Relaxed structures from a DFT study of gaseous BMe2(iPr); name: isopropyldimethylborane

They can include metastable forms and fragments. An ion may have rearranged or come apart. Learned potentials proposed many of the starting structures.

The neutral form of BMe2(iPr) (1 B, 5 C and 13 H atoms, singlet), relaxed in ωB97X-D3(BJ):
19
pbc="F F F"
B 0.348 -0.679 0.195
C 0.186 -1.683 1.398
H 0.1 -2.697 0.961
H -0.704 -1.521 2.026
H 1.082 -1.72 2.039
C 1.684 -0.657 -0.642
H 1.468 -0.978 -1.678
H 2.073 0.372 -0.738
H 2.487 -1.298 -0.248
C -0.697 1.477 0.868
C -0.829 0.324 -0.151
C -0.852 0.865 -1.584
H 0.256 2.018 0.734
H -1.51 2.211 0.74
H -0.732 1.116 1.908
H -1.792 -0.18 0.056
H 0.074 1.417 -1.818
H -1.695 1.558 -1.741
H -0.947 0.054 -2.326

The cation of BMe2(iPr) (1 B, 5 C and 13 H atoms, charge +1, doublet), relaxed in ωB97X-D3(BJ):
19
pbc="F F F"
B 0.181 -0.705 -0.569
C 1.666 -0.435 -0.798
H 2.135 0.388 -0.248
H 2.21 -1.374 -0.58
H 1.794 -0.257 -1.883
C -0.867 -1.73 -1.019
H -1.688 -1.248 -1.577
H -0.389 -2.48 -1.672
H -1.323 -2.249 -0.158
C 0.019 0.274 1.865
C -0.676 0.544 0.564
C -0.469 1.839 -0.16
H 1.052 0.643 1.89
H -0.014 -0.786 2.162
H -0.56 0.819 2.64
H -1.703 0.159 0.514
H 0.567 2.199 -0.12
H -1.112 2.584 0.353
H -0.823 1.812 -1.203

The neutral form of BMe(iPr) (1 B, 4 C and 10 H atoms, doublet), relaxed in ωB97X-D3(BJ):
15
pbc="F F F"
B -0.531 0.867 0.725
C -1.742 1.515 -0.004
H -2.219 2.35 0.531
H -1.506 1.831 -1.036
H -2.503 0.714 -0.09
C 0.151 -0.862 -1.075
C 0.614 -0.003 0.116
C 1.437 -0.822 1.12
H 1.005 -1.362 -1.561
H -0.368 -0.264 -1.84
H -0.543 -1.652 -0.741
H 1.272 0.802 -0.288
H 0.823 -1.624 1.562
H 1.801 -0.193 1.946
H 2.307 -1.297 0.636

The cation of BMe(iPr) (1 B, 4 C and 10 H atoms, charge +1, singlet), relaxed in ωB97X-D3(BJ):
15
pbc="F F F"
B -0.658 0.464 0.512
C -1.982 0.795 1.098
H -2.745 0.076 0.747
H -1.934 0.752 2.202
H -2.29 1.814 0.796
C 0.639 0.264 -1.619
C 0.664 0.132 -0.071
C 1.151 -1.26 0.42
H 1.66 0.103 -1.993
H 0.308 1.259 -1.951
H -0.013 -0.499 -2.069
H 1.337 0.915 0.346
H 0.513 -2.063 0.022
H 1.178 -1.334 1.517
H 2.172 -1.418 0.043

The anion of BMe(iPr) (1 B, 4 C and 10 H atoms, charge -1, singlet), relaxed in ωB97X-D3(BJ):
15
pbc="F F F"
B -1.053 0.236 0.748
C -1.717 1.463 -0.042
H -1.271 2.342 0.478
H -1.422 1.552 -1.116
H -2.809 1.577 0.04
C 0.199 -0.984 -1.078
C 0.414 -0.066 0.139
C 1.409 -0.704 1.113
H 1.157 -1.26 -1.56
H -0.437 -0.507 -1.843
H -0.304 -1.918 -0.768
H 0.863 0.884 -0.24
H 1.004 -1.658 1.494
H 1.571 -0.058 1.992
H 2.396 -0.901 0.641
